Relaxed structures from a DFT study of the gas-phase ligand exchange InF3 + SiH3N(CH3)2 → In(N(CH3)2)F2 + SiH3F

They can include metastable forms and fragments. Learned potentials proposed many of the starting structures.

A free molecule (2 C, 2 F, 6 H, 1 In and 1 N atoms, singlet), relaxed in ωB97X-D3(BJ):
12
pbc="F F F"
In -1.33 -0.514 1.299
C -0.21 1.033 -1.028
H -1.24 1.416 -0.966
H -0.048 0.671 -2.062
H 0.479 1.884 -0.861
N 0.007 -0.031 -0.066
C 1.342 -0.598 -0.084
H 1.575 -1.033 -1.075
H 2.115 0.165 0.135
H 1.44 -1.4 0.664
F -1.033 -1.877 2.647
F -3.095 0.284 1.397

The reactants' complex (2 C, 3 F, 9 H, 1 In, 1 N and 1 Si atoms, singlet), relaxed in ωB97X-D3(BJ):
17
pbc="F F F"
In -1.415 1.188 0.886
F -0.99 1.059 2.787
F -1.068 2.9 0.011
F -2.921 0.136 0.202
C 1.324 0.795 -0.319
H 2.156 0.215 -0.751
H 1.005 1.572 -1.027
H 1.675 1.291 0.599
N 0.178 -0.094 -0.002
C 0.565 -1.128 0.987
H 0.904 -0.647 1.915
H -0.305 -1.756 1.223
H 1.373 -1.765 0.587
Si -0.518 -0.811 -1.495
H 0.63 -1.38 -2.249
H -1.135 0.299 -2.25
H -1.459 -1.874 -1.103
